Relaxed structures: Fm-3m TaN(100) on P42/nmc ZrO2(001)

5 cells of TaN(100) on 4 of ZrO2(001), with [031] along [100]; the film is strained by +3.6% and +3.6% in the plane and −1.2% along its normal. The learned potential PET-MAD placed the film on the substrate, for up to three pairs of terminations. DFT then relaxed up to 6 Å on each side of the interface, with the rest of the substrate held and the rest of the film rigid, and the same atoms of each slab alone.

The strained slab of Fm-3m TaN(100) alone (30 N and 30 Ta atoms), relaxed in r2SCAN+rVV10:
60
Lattice="7.1917 0 0 0 7.1917 0 0 0 25.6" pbc="T T F"
N 3.259 1.218 7.177
N 4.63 5.39 7.167
N 6.166 2.472 7.265
N 1.761 4.015 7.447
N 0.336 6.82 7.397
Ta 4.093 3.235 7.549
Ta 5.285 0.347 7.582
Ta 1.13 1.761 7.581
Ta 6.747 4.725 7.602
Ta 2.615 6.26 7.58
Ta 3.09 1.077 9.509
Ta 6.016 2.757 9.498
Ta 4.697 5.318 9.485
N 5.388 0.446 9.589
N 3.753 3.216 9.609
Ta 1.619 3.887 9.57
N 2.547 5.939 9.629
Ta 0.579 6.952 9.609
N 0.89 1.859 9.655
N 6.867 4.918 9.681
N 3.143 1.349 11.686
N 6.067 2.402 11.675
N 1.984 4.14 11.734
N 4.825 5.411 11.683
Ta 5.132 0.334 11.779
Ta 1.032 2.074 11.824
Ta 4.113 3.395 11.808
Ta 6.941 4.531 11.807
Ta 2.678 6.3 11.809
N 0.354 6.887 11.772
N 5.224 0.38 13.929
Ta 3.089 1.108 13.882
N 0.909 1.818 13.929
Ta 5.966 2.547 13.882
N 3.786 3.256 13.929
Ta 1.651 3.985 13.882
N 6.663 4.695 13.929
Ta 4.527 5.423 13.882
N 2.348 6.133 13.929
Ta 0.212 6.862 13.882
N 3.372 1.231 16.015
N 6.249 2.669 16.015
N 1.934 4.108 16.015
N 4.81 5.546 16.015
N 0.495 6.984 16.015
Ta 5.521 0.508 16.131
Ta 1.206 1.946 16.131
Ta 4.083 3.384 16.131
Ta 6.96 4.823 16.131
Ta 2.644 6.261 16.131
Ta 3.135 1.152 18.071
Ta 6.012 2.591 18.071
Ta 1.697 4.029 18.071
Ta 4.573 5.467 18.071
Ta 0.258 6.906 18.071
N 5.314 0.44 18.372
N 0.999 1.878 18.372
N 3.876 3.317 18.372
N 6.752 4.755 18.372
N 2.437 6.193 18.372
